Relaxed structures from a DFT study of an O vacancy in amorphous In-Zn oxide (In:Zn = 5:1)

They can include metastable forms and reference structures, such as a clean host or a free molecule. Learned potentials proposed many of the starting structures, and made any amorphous part.

A periodic cell (In60O101Zn12, charge +2), relaxed in HSE06:
173
Lattice="13.2382 0 0 0 13.2382 0 0 0 13.2382" pbc="T T T"
In 10.13 10.102 0.005
In 13 12.17 0.139
O 7.324 2.161 0.191
In 11.094 1.658 0.298
O 11.972 8.803 0.284
Zn 7.149 8.27 0.38
In 5.326 1.892 0.508
O 5.914 6.73 0.573
In 2.235 10.221 0.565
O 1.921 8.232 0.716
In 5.341 11.144 0.808
O 10.501 6.257 0.928
Zn 7.951 12.844 0.885
In 3.969 7.568 0.985
O 1.509 3.334 1.096
O 10.278 3.399 1.092
O 11.23 11.475 1.078
O 5.871 13.139 1.077
In 1.331 1.364 1.537
In 3.407 4.219 1.454
O 9.435 0.679 1.624
O 12.439 0.748 1.628
O 4.169 9.65 1.618
O 0.705 11.041 1.685
O 8.02 4.753 1.801
In 0.79 6.852 1.778
O 3.882 2.259 1.962
O 2.737 6.059 1.992
In 8.366 2.639 2.066
O 10.021 9.344 2.14
Zn 9.606 7.442 2.179
In 12.188 9.715 2.178
O 7.217 11.379 2.187
O 7.719 7.95 2.254
In 11.062 4.805 2.47
O 13.087 5.117 2.554
In 6.565 6.079 2.579
In 10.961 12.794 2.727
O 6.649 1.922 3.012
O 4.89 7.451 3.109
O 1.714 0.305 3.195
O 4.856 4.749 3.199
In 8.234 9.878 3.21
O 13.027 8.053 3.322
In 6.121 13.072 3.261
O 10.156 6.293 3.688
O 2.299 9.884 3.718
O 12.183 11.287 3.667
In 1.081 11.568 3.741
In 4.777 2.745 3.82
O 10.032 3.47 3.768
In 4.402 9.425 3.751
O 4.902 11.396 4.224
In 0.747 4.434 4.38
In 3.822 6.22 4.406
O 4.608 0.776 4.534
O 9.523 10.97 4.458
O 10.566 0.412 4.561
O 13.206 2.456 4.573
O 2.587 3.313 4.649
O 6.704 9.404 4.629
O 7.125 5.903 4.746
Zn 11.724 7.029 4.672
O 1.765 6.327 4.848
In 1.366 8.501 4.928
In 1.669 1.334 5.032
In 11.212 2.285 4.962
In 9.079 4.973 4.97
O 7.198 12.987 5.1
O 12.38 5.31 5.363
Zn 7.107 7.71 5.412
O 3.668 8.288 5.44
In 11.325 10.301 5.395
Zn 3.691 12.453 5.399
O 0.187 10.091 5.639
O 1.787 12.439 5.558
In 9.187 12.559 5.731
O 8.063 3.323 5.846
O 10.872 8.346 5.781
O 5.203 3.068 5.932
In 6.285 11.093 5.88
In 5.912 1.085 6.239
Zn 6.521 4.49 6.198
O 3.882 5.538 6.561
In 3.279 3.473 6.777
O 9.87 5.385 6.835
O 2.733 1.497 6.889
O 4.974 12.509 6.931
O 11.099 2.685 6.992
O 11.227 11.675 7.028
In 1.923 6.168 7.105
O 7.899 7.925 7.079
O 1.476 8.151 7.148
O 7.997 11.333 7.146
O 1.191 4.239 7.213
In 0.703 11.348 7.172
O 9.407 0.695 7.316
In 11.864 4.725 7.268
In 9.893 7.424 7.447
In 3.558 8.947 7.418
O 5.46 9.894 7.5
In 8.842 2.727 7.602
O 0.253 0.034 7.809
In 11.45 0.538 7.918
O 6.881 1.346 8.023
O 6.636 5.057 8.013
O 11.859 6.818 8.146
O 2.575 10.77 8.089
In 7.489 9.543 8.28
In 2.139 0.662 8.658
In 4.803 5.638 8.689
O 9.663 9.251 8.744
In 8.038 12.878 8.684
O 4.057 7.557 8.843
In 4.71 11.489 8.838
In 0.12 8.014 8.858
O 13.087 10.178 8.854
O 3.497 4.005 8.999
In 11.075 10.734 9.037
O 12.273 4.321 9.319
O 1.379 6.248 9.276
In 1.202 4.123 9.38
O 8.949 3.446 9.531
O 9.989 12.412 9.451
O 4.1 0.135 9.649
Zn 5.698 1.282 9.607
O 9.351 6.597 9.55
O 6.767 11.417 9.597
O 11.713 1.43 9.733
In 7.752 5.327 9.742
O 1.563 2.152 10.025
Zn 11.262 5.956 9.981
O 7.054 8.797 10.193
In 1.83 10.496 10.214
O 3.956 10.167 10.329
O 1.539 12.643 10.297
O 5.823 2.947 10.507
O 5.843 6.154 10.494
O 7.747 0.601 10.57
In 10.921 3.172 10.565
In 5.006 8.276 10.622
In 9.683 8.339 10.659
O 1.079 8.561 10.654
O 11.677 7.61 10.95
In 0.058 0.995 11.033
In 3.832 3.345 11.11
O 10.886 10.184 11.178
In 9.723 13.165 11.324
In 7.709 2.54 11.389
O 2.031 4.577 11.409
In 1.907 6.785 11.397
In 7.367 10.52 11.388
O 10.778 4.962 11.685
Zn 12.696 9.309 11.735
In 3.03 13.101 11.742
O 7.739 4.702 11.825
O 9.745 1.969 11.911
O 3.756 7.397 12.057
O 11.695 13.228 12.13
O 3.962 1.576 12.203
O 12.51 2.677 12.171
O 0.823 10.727 12.176
Zn 5.903 5.431 12.337
O 8.713 8.78 12.46
O 8.656 11.748 12.565
In 0.484 4.152 12.792
Zn 11.715 6.88 12.777
O 6.104 9.73 12.772
O 1.24 0.438 12.884
O 0.353 6.19 12.945
O 4.627 4.098 12.997
O 3.55 11.647 13.064
In 9.265 4.879 13.178

A periodic cell (In60O101Zn12, charge +2), relaxed in r2SCAN:
173
Lattice="13.2382 0 0 0 13.2382 0 0 0 13.2382" pbc="T T T"
In 9.991 10.239 0.039
O 7.397 1.958 0.259
In 13.076 12.172 0.294
In 11.126 1.595 0.39
O 2.02 8.173 0.447
Zn 7.204 8.262 0.35
O 12.391 8.419 0.531
In 2.3 10.188 0.512
In 5.344 1.914 0.63
O 5.988 6.727 0.584
In 5.414 11.083 0.829
Zn 7.883 13.108 0.793
O 10.492 6.236 0.926
In 4 7.517 0.999
O 10.32 3.375 1.129
O 11.301 11.388 1.137
O 5.814 13.125 1.106
O 1.441 3.33 1.193
In 3.349 4.254 1.486
In 1.527 1.333 1.588
In 0.651 6.991 1.573
O 9.471 0.664 1.748
O 12.494 0.656 1.701
O 4.161 9.632 1.66
O 8.01 4.71 1.844
O 0.82 10.901 1.792
O 2.61 6.094 1.938
O 3.749 2.221 1.981
Zn 9.58 7.442 2.115
O 10.022 9.335 2.115
In 8.415 2.627 2.19
In 12.168 9.669 2.227
O 7.199 11.352 2.198
O 7.708 7.961 2.269
In 11.06 4.823 2.497
O 13.073 5.208 2.485
In 6.581 6.085 2.606
In 10.947 12.716 2.841
O 6.556 1.938 2.942
O 4.86 7.398 3.046
O 1.777 0.205 3.244
O 4.803 4.73 3.19
In 8.238 9.861 3.244
In 6.11 13.033 3.267
O 12.989 8.028 3.407
O 10.08 6.302 3.685
O 12.237 11.243 3.73
In 4.695 2.733 3.843
O 9.957 3.47 3.773
In 4.529 9.359 3.8
In 1.161 11.445 3.82
O 2.439 9.73 4.12
O 4.887 11.393 4.239
In 0.79 4.49 4.253
O 9.575 11.08 4.391
O 4.584 0.76 4.546
O 0.004 2.486 4.486
In 3.918 6.196 4.513
O 10.668 0.414 4.701
O 2.586 3.323 4.665
Zn 11.651 7.001 4.669
O 6.729 9.428 4.655
O 6.998 5.9 4.812
In 11.252 2.351 4.912
O 1.838 6.331 4.944
In 1.653 1.309 5.033
In 8.993 5.008 4.989
In 1.151 8.392 5.006
O 7.212 13.025 5.118
O 12.349 5.252 5.264
Zn 3.679 12.434 5.412
In 11.288 10.313 5.463
Zn 6.62 7.714 5.643
O 4.473 8.029 5.613
O 1.782 12.395 5.621
O 0.117 10.052 5.749
O 8.031 3.284 5.841
O 10.816 8.335 5.77
In 9.191 12.597 5.79
O 5.168 3.071 5.945
In 6.28 11.106 5.904
In 5.894 1.103 6.246
Zn 6.483 4.474 6.214
O 3.873 5.485 6.683
In 3.245 3.455 6.824
O 9.892 5.302 6.846
O 2.716 1.479 6.888
O 4.957 12.525 6.944
O 11.171 2.641 6.982
O 7.838 7.864 7.094
O 8.014 11.324 7.145
O 11.18 11.705 7.137
In 11.956 4.686 7.24
In 1.916 6.147 7.213
O 1.597 8.164 7.161
In 0.749 11.301 7.242
O 1.106 4.232 7.28
In 9.871 7.359 7.439
In 3.67 8.862 7.412
O 9.414 0.669 7.472
In 8.8 2.73 7.629
O 5.506 9.907 7.551
O 0.285 0.022 7.835
In 11.538 0.62 7.785
O 6.862 1.39 8.04
O 6.651 4.944 8.053
O 11.921 6.747 8.085
O 2.619 10.72 8.125
In 7.574 9.534 8.27
In 2.15 0.666 8.687
O 9.77 9.154 8.717
In 7.956 12.875 8.709
In 4.834 5.603 8.761
In 4.621 11.487 8.84
O 4.129 7.547 8.933
O 13.097 10.158 8.923
In 0.059 7.969 9.017
O 3.482 3.955 9.055
In 11.074 10.722 9.126
O 12.247 4.225 9.346
O 1.385 6.237 9.359
In 1.204 4.107 9.468
Zn 5.677 1.318 9.618
O 8.981 3.406 9.573
O 9.379 6.557 9.553
O 6.588 11.526 9.587
O 4.074 0.189 9.669
O 11.435 1.11 9.816
In 7.793 5.268 9.774
O 9.467 11.827 9.783
Zn 11.246 5.889 9.946
O 1.408 2.095 10.023
O 7.256 8.909 10.246
In 1.829 10.457 10.275
O 1.545 12.602 10.323
O 3.965 10.153 10.407
O 5.851 2.984 10.52
O 5.971 6.192 10.51
O 7.74 0.613 10.603
In 10.927 3.105 10.604
In 5.127 8.321 10.686
In 9.655 8.324 10.695
O 1.101 8.545 10.756
O 11.724 7.567 10.878
In 0.009 0.859 11.048
In 3.889 3.349 11.192
In 9.81 13.223 11.24
In 7.39 10.759 11.311
O 10.983 10.08 11.355
In 7.708 2.508 11.459
O 2.102 4.509 11.476
In 1.982 6.793 11.514
O 10.783 4.952 11.706
In 3.074 13.096 11.762
O 7.727 4.637 11.88
Zn 12.738 9.209 11.946
O 9.758 1.965 11.997
O 12.498 2.593 12.143
O 3.932 7.23 12.051
O 11.709 13.145 12.224
O 4.014 1.571 12.263
Zn 5.896 5.465 12.348
O 0.803 10.728 12.251
O 8.869 8.609 12.611
O 8.643 11.847 12.641
Zn 11.68 6.713 12.679
O 6.193 9.736 12.69
In 0.49 4.058 12.801
O 0.34 6.09 12.819
O 1.299 0.422 12.928
O 4.711 4.07 13.11
O 3.622 11.625 13.059
In 9.257 4.837 13.219

A periodic cell (In60O101Zn12, charge +2), relaxed in HSE06:
173
Lattice="13.2382 0 0 0 13.2382 0 0 0 13.2382" pbc="T T T"
In 9.979 10.299 0.014
In 13.05 12.142 0.232
O 7.361 1.967 0.258
In 11.105 1.608 0.373
Zn 7.157 8.29 0.38
O 2.022 8.205 0.538
In 2.291 10.203 0.539
In 5.311 1.894 0.565
O 5.958 6.729 0.586
O 12.42 8.384 0.562
Zn 7.871 13.097 0.799
O 10.458 6.224 0.93
In 5.367 11.128 0.876
In 3.984 7.527 0.999
O 10.306 3.372 1.148
O 11.303 11.395 1.126
O 5.801 13.145 1.148
O 1.484 3.285 1.169
In 3.381 4.23 1.502
In 1.36 1.314 1.593
In 0.674 6.973 1.59
O 9.478 0.664 1.715
O 12.46 0.67 1.683
O 4.15 9.657 1.688
O 7.995 4.703 1.837
O 0.801 10.942 1.775
O 2.631 6.061 1.886
O 3.859 2.263 2.003
Zn 9.59 7.447 2.149
O 10.009 9.349 2.061
In 8.413 2.627 2.189
In 12.168 9.664 2.207
O 7.213 11.386 2.206
O 7.715 7.96 2.263
In 11.066 4.825 2.498
O 13.077 5.201 2.517
In 6.578 6.087 2.604
In 10.945 12.72 2.821
O 4.858 7.409 3.044
O 6.663 1.91 3.061
O 1.75 0.23 3.232
O 4.833 4.742 3.227
In 8.238 9.882 3.227
In 6.146 13.041 3.3
O 12.997 8.043 3.412
O 10.115 6.302 3.694
O 12.228 11.236 3.704
In 4.78 2.732 3.846
O 9.999 3.494 3.797
In 4.517 9.365 3.805
In 1.148 11.462 3.805
O 2.43 9.761 4.112
In 0.795 4.491 4.291
O 4.908 11.382 4.255
O 9.575 11.054 4.399
O 13.233 2.491 4.488
In 3.946 6.208 4.519
O 4.607 0.758 4.55
O 6.749 9.437 4.646
O 10.626 0.413 4.658
O 2.586 3.316 4.669
Zn 11.662 7.014 4.703
O 7.037 5.905 4.806
In 11.248 2.321 4.925
O 1.877 6.349 4.917
In 1.663 1.328 5.018
In 9.024 5.018 5.006
In 1.168 8.404 4.981
O 7.221 12.988 5.158
O 12.441 5.326 5.348
In 11.307 10.318 5.445
Zn 3.687 12.428 5.41
Zn 6.683 7.723 5.615
O 4.459 8.053 5.606
O 1.782 12.412 5.592
O 0.133 10.063 5.735
O 10.845 8.36 5.81
In 9.208 12.564 5.805
O 8.083 3.322 5.888
In 6.289 11.09 5.917
O 5.195 3.041 5.956
Zn 6.506 4.465 6.221
In 5.886 1.062 6.261
O 3.894 5.46 6.656
In 3.263 3.432 6.804
O 9.936 5.389 6.821
O 2.692 1.473 6.893
O 11.202 2.639 6.974
O 4.955 12.5 6.958
O 7.859 7.894 7.099
O 1.593 8.135 7.135
O 11.156 11.707 7.09
In 1.95 6.127 7.172
In 0.776 11.305 7.216
O 8.006 11.3 7.175
O 1.155 4.223 7.267
In 11.927 4.705 7.257
In 3.668 8.867 7.4
O 9.426 0.665 7.459
In 9.877 7.406 7.465
O 5.496 9.909 7.562
In 8.74 2.669 7.671
In 11.535 0.628 7.813
O 0.271 13.227 7.848
O 6.872 1.341 8.037
O 6.663 4.963 8.059
O 11.902 6.79 8.15
O 2.616 10.699 8.109
In 7.532 9.516 8.304
In 2.141 0.651 8.688
In 4.832 5.57 8.738
In 7.985 12.834 8.722
O 9.728 9.185 8.783
O 4.093 7.501 8.875
In 0.134 7.982 8.923
O 13.095 10.15 8.883
In 4.65 11.468 8.865
O 3.499 3.934 9.037
In 11.093 10.719 9.08
O 12.253 4.248 9.336
O 1.395 6.221 9.319
In 1.208 4.09 9.424
O 8.976 3.433 9.564
O 9.366 6.588 9.591
O 4.068 0.151 9.668
Zn 5.708 1.253 9.65
O 6.632 11.505 9.652
O 9.627 11.961 9.707
O 11.477 1.187 9.811
In 7.785 5.298 9.781
O 1.399 2.088 10.001
Zn 11.257 5.914 9.967
O 7.06 8.856 10.22
In 1.817 10.454 10.269
O 1.531 12.597 10.329
O 3.93 10.132 10.382
O 5.844 2.929 10.539
O 5.912 6.129 10.506
O 7.758 0.649 10.568
In 10.924 3.126 10.596
In 5.032 8.267 10.632
In 9.738 8.332 10.727
O 1.092 8.524 10.709
In 13.233 0.889 11.045
O 11.71 7.547 10.978
In 3.891 3.341 11.164
In 9.779 0 11.258
O 2.095 4.49 11.421
O 11.004 10.086 11.372
In 7.341 10.611 11.381
In 7.704 2.522 11.461
In 1.955 6.755 11.453
O 10.768 4.935 11.712
In 3.033 13.088 11.767
O 7.732 4.644 11.878
O 9.75 1.984 11.988
O 3.859 7.255 12.039
Zn 12.746 9.163 11.951
O 3.968 1.564 12.234
O 12.501 2.611 12.163
O 0.808 10.694 12.243
O 11.689 13.168 12.212
Zn 5.892 5.448 12.36
O 8.719 8.827 12.479
O 8.61 11.859 12.598
Zn 11.707 6.657 12.729
In 0.549 4.034 12.787
O 0.38 6.061 12.83
O 6.122 9.759 12.788
O 1.251 0.41 12.923
O 4.681 4.058 13.076
O 3.594 11.637 13.067
In 9.252 4.813 13.223

A periodic cell (In60O101Zn12, charge +2), relaxed in r2SCAN:
173
Lattice="13.2382 0 0 0 13.2382 0 0 0 13.2382" pbc="T T T"
In 9.191 4.83 0.01
In 9.935 10.257 0.034
In 5.398 1.958 0.299
O 7.466 2.04 0.303
Zn 7.157 8.314 0.335
O 2.009 8.182 0.426
In 13.031 12.213 0.401
In 11.127 1.596 0.464
In 2.285 10.206 0.478
O 5.963 6.755 0.584
O 12.372 8.383 0.552
In 5.4 11.152 0.848
Zn 7.889 13.194 0.782
O 10.439 6.239 0.936
In 3.986 7.552 1.008
O 5.863 13.21 1.066
O 10.296 3.391 1.164
O 11.26 11.332 1.15
In 2.222 1.266 1.284
O 1.62 3.253 1.27
In 3.453 4.296 1.515
In 0.644 7.003 1.57
O 4.145 9.662 1.648
O 12.328 0.562 1.79
O 9.411 0.658 1.818
O 0.787 10.843 1.779
O 4.064 2.275 1.945
O 7.987 4.722 1.877
O 2.615 6.112 1.943
Zn 9.542 7.44 2.139
O 9.972 9.328 2.135
In 12.126 9.642 2.238
In 8.443 2.632 2.259
O 7.669 7.989 2.263
O 7.11 11.357 2.266
O 13.078 5.153 2.4
In 11.047 4.837 2.509
In 6.579 6.118 2.612
In 10.866 12.67 2.882
O 1.911 0.225 3.045
O 4.849 7.432 3.063
O 6.738 1.91 3.204
O 4.845 4.77 3.206
In 8.201 9.872 3.265
In 6.142 13.074 3.296
O 12.976 8.003 3.41
O 10.064 6.299 3.705
O 12.237 11.214 3.743
In 1.175 11.51 3.717
O 9.981 3.474 3.818
In 4.5 9.39 3.799
In 4.872 2.766 3.855
O 2.414 9.768 4.138
In 0.809 4.489 4.184
O 4.868 11.406 4.266
O 9.548 11.106 4.397
O 0.036 2.511 4.5
In 3.915 6.213 4.529
O 4.571 0.792 4.557
O 2.636 3.374 4.615
Zn 11.638 7.001 4.688
O 6.732 9.443 4.718
O 10.657 0.39 4.761
In 1.743 1.352 4.84
O 6.988 5.887 4.837
In 11.292 2.312 4.901
O 1.843 6.343 4.931
In 8.991 4.988 5.019
In 1.132 8.412 5.001
O 7.166 12.996 5.224
O 12.408 5.284 5.264
Zn 3.64 12.454 5.396
In 11.266 10.325 5.47
O 1.726 12.449 5.516
Zn 6.618 7.7 5.617
O 4.472 8.048 5.626
O 10.764 8.346 5.748
O 0.056 9.999 5.822
In 9.163 12.599 5.831
O 8.016 3.31 5.92
O 5.172 3.088 5.982
In 6.224 11.118 5.951
In 5.826 1.101 6.328
Zn 6.477 4.503 6.287
O 3.854 5.491 6.727
O 2.684 1.484 6.831
In 3.228 3.453 6.811
O 9.927 5.312 6.845
O 11.198 2.632 6.969
O 4.864 12.526 6.973
O 7.827 7.736 7.097
In 11.964 4.655 7.223
In 1.868 6.135 7.189
O 1.588 8.153 7.159
In 0.747 11.321 7.194
O 7.96 11.292 7.231
O 11.076 11.715 7.159
O 1.116 4.209 7.324
In 9.909 7.346 7.431
In 3.65 8.868 7.404
O 9.386 0.68 7.513
O 5.495 9.938 7.638
In 8.678 2.697 7.724
O 0.244 0.015 7.778
In 11.522 0.653 7.779
O 6.793 1.368 8.139
O 11.943 6.735 8.082
O 2.587 10.71 8.089
O 6.593 4.836 8.169
In 7.592 9.425 8.203
In 2.063 0.713 8.641
O 9.764 9.131 8.707
In 7.968 12.85 8.723
In 4.789 5.644 8.806
O 13.063 10.166 8.911
In 4.524 11.502 8.864
O 4.109 7.598 8.957
In 0.066 7.969 9.013
O 3.53 3.937 9.14
In 11.032 10.731 9.125
O 12.222 4.225 9.357
O 1.4 6.242 9.361
In 1.167 4.132 9.513
O 8.966 3.454 9.622
O 9.386 6.607 9.556
O 3.9 0.205 9.718
Zn 5.764 0.937 9.845
O 11.426 1.099 9.833
In 7.806 5.346 9.794
Zn 11.242 5.888 9.946
O 9.337 11.696 9.879
O 6.31 12.043 9.857
O 1.403 2.115 10.046
O 7.084 9.125 10.179
In 1.695 10.475 10.254
O 1.411 12.605 10.262
O 7.992 0.71 10.544
O 5.988 6.282 10.499
O 3.837 10.248 10.482
In 10.951 3.12 10.665
In 9.727 8.349 10.716
In 5.056 8.423 10.7
O 1.071 8.536 10.768
O 11.737 7.546 10.898
In 13.228 0.871 11.1
O 5.692 2.363 11.123
In 3.731 3.224 11.204
In 9.869 13.217 11.241
In 7.35 10.896 11.28
O 10.994 10.077 11.361
In 7.805 2.539 11.467
O 2.036 4.504 11.51
In 1.955 6.785 11.543
O 10.699 4.98 11.712
In 2.982 13.012 11.679
O 7.656 4.646 11.87
O 3.922 7.243 12.044
Zn 12.736 9.204 11.996
O 9.817 1.989 12.057
O 12.52 2.627 12.211
Zn 5.805 5.537 12.31
O 0.773 10.746 12.265
O 11.699 13.136 12.251
O 3.524 1.575 12.574
O 8.809 8.647 12.561
Zn 11.66 6.659 12.694
O 6.174 9.821 12.683
O 8.618 11.893 12.667
O 1.215 0.355 12.908
O 0.321 6.063 12.851
In 0.544 4.029 12.983
O 4.652 4.109 13.015
O 3.559 11.768 13.197

A periodic cell (In60O101Zn12, charge +2), relaxed in HSE06:
173
Lattice="13.2382 0 0 0 13.2382 0 0 0 13.2382" pbc="T T T"
In 9.201 4.813 0.013
In 9.928 10.29 0.009
In 5.379 1.943 0.302
O 7.44 2.027 0.303
Zn 7.154 8.334 0.355
In 13.017 12.213 0.38
In 11.117 1.601 0.452
O 2.015 8.2 0.461
In 2.269 10.212 0.483
O 5.947 6.769 0.585
O 12.402 8.365 0.582
Zn 7.877 13.178 0.786
O 10.423 6.223 0.947
In 5.366 11.171 0.886
In 3.981 7.566 0.999
O 11.256 11.329 1.139
O 5.839 13.209 1.092
O 1.628 3.274 1.229
O 10.29 3.384 1.177
In 2.192 1.292 1.292
In 3.461 4.299 1.51
In 0.663 6.996 1.584
O 4.132 9.674 1.667
O 12.307 0.557 1.762
O 9.405 0.661 1.806
O 0.78 10.873 1.769
O 4.054 2.287 1.941
O 7.974 4.712 1.865
O 2.638 6.111 1.905
O 9.967 9.338 2.123
In 8.435 2.63 2.248
Zn 9.556 7.442 2.168
In 12.123 9.643 2.228
O 7.679 7.982 2.271
O 7.123 11.382 2.277
In 11.05 4.833 2.509
O 13.07 5.186 2.466
In 6.581 6.12 2.606
In 10.868 12.678 2.864
O 1.891 0.251 3.042
O 4.854 7.435 3.061
O 6.749 1.905 3.21
O 4.847 4.764 3.218
In 8.206 9.888 3.26
In 6.164 13.074 3.314
O 12.991 8.026 3.419
O 10.094 6.288 3.72
O 12.229 11.213 3.728
In 1.158 11.526 3.702
In 4.88 2.753 3.846
O 10.003 3.487 3.834
In 4.485 9.386 3.803
O 2.406 9.796 4.142
In 0.805 4.502 4.228
O 4.883 11.387 4.272
O 9.542 11.099 4.418
O 4.582 0.778 4.538
O 0.026 2.523 4.46
In 3.939 6.222 4.524
O 2.621 3.36 4.623
O 10.623 0.396 4.723
Zn 11.648 7.011 4.717
O 6.754 9.45 4.714
In 1.715 1.362 4.839
O 7.014 5.886 4.832
In 11.295 2.293 4.901
O 1.885 6.363 4.917
In 9.014 4.988 5.04
In 1.141 8.427 4.992
O 7.164 12.986 5.246
O 12.503 5.361 5.365
Zn 3.631 12.437 5.371
In 11.27 10.335 5.463
O 1.712 12.462 5.492
Zn 6.66 7.71 5.604
O 4.466 8.062 5.617
O 10.782 8.367 5.781
O 0.057 10.005 5.824
In 9.169 12.602 5.839
O 5.182 3.053 5.973
O 8.051 3.338 5.967
In 6.229 11.105 5.953
In 5.784 1.058 6.325
Zn 6.478 4.495 6.272
O 3.886 5.46 6.707
O 2.667 1.475 6.835
In 3.236 3.432 6.788
O 9.969 5.373 6.825
O 11.342 2.615 6.939
O 4.845 12.499 6.964
O 7.838 7.757 7.114
O 1.596 8.131 7.143
O 11.057 11.729 7.135
In 11.947 4.664 7.248
In 1.911 6.122 7.16
In 0.758 11.322 7.181
O 7.945 11.285 7.249
O 1.186 4.204 7.326
In 3.656 8.869 7.395
O 9.375 0.71 7.508
In 9.915 7.377 7.454
O 5.488 9.938 7.633
In 11.518 0.676 7.793
In 8.498 2.651 7.799
O 0.232 13.224 7.799
O 6.752 1.321 8.131
O 11.927 6.769 8.146
O 2.582 10.696 8.07
O 6.621 4.797 8.177
In 7.571 9.423 8.227
In 2.048 0.704 8.644
O 9.736 9.145 8.747
In 7.983 12.826 8.728
In 4.81 5.597 8.79
O 4.126 7.548 8.891
In 0.125 7.98 8.946
O 13.06 10.161 8.894
In 4.525 11.488 8.865
In 11.041 10.726 9.093
O 3.562 3.913 9.152
O 1.416 6.235 9.336
O 12.232 4.238 9.357
In 1.184 4.125 9.484
O 8.945 3.457 9.63
O 9.375 6.622 9.587
O 3.883 0.172 9.721
O 11.433 1.133 9.833
In 7.812 5.353 9.81
O 9.419 11.755 9.84
Zn 5.763 0.893 9.877
O 6.319 12.036 9.871
O 1.376 2.108 10.023
Zn 11.256 5.91 9.972
O 6.981 9.143 10.176
In 1.684 10.477 10.258
O 1.404 12.604 10.279
O 3.817 10.202 10.43
O 8.009 0.741 10.502
O 5.969 6.241 10.491
In 5.001 8.377 10.64
In 10.945 3.127 10.655
In 9.767 8.353 10.739
O 1.065 8.525 10.733
O 11.721 7.535 10.982
In 13.22 0.881 11.096
O 5.694 2.336 11.138
In 9.869 -0.001 11.226
In 3.753 3.23 11.206
In 7.291 10.861 11.321
O 10.998 10.081 11.367
In 7.797 2.533 11.483
O 2.042 4.497 11.47
In 1.938 6.775 11.515
O 10.697 4.954 11.718
In 2.959 13.024 11.689
O 7.668 4.639 11.879
O 3.885 7.261 12.023
Zn 12.729 9.181 11.996
O 9.812 1.994 12.053
O 12.516 2.627 12.208
O 11.694 13.147 12.238
Zn 5.824 5.529 12.325
O 0.769 10.73 12.262
O 8.77 8.724 12.52
O 3.516 1.581 12.565
O 8.601 11.904 12.628
Zn 11.677 6.638 12.74
O 6.171 9.859 12.759
O 1.208 0.361 12.919
In 0.571 4.014 12.924
O 0.351 6.044 12.865
O 4.65 4.102 13.012
O 3.555 11.736 13.151
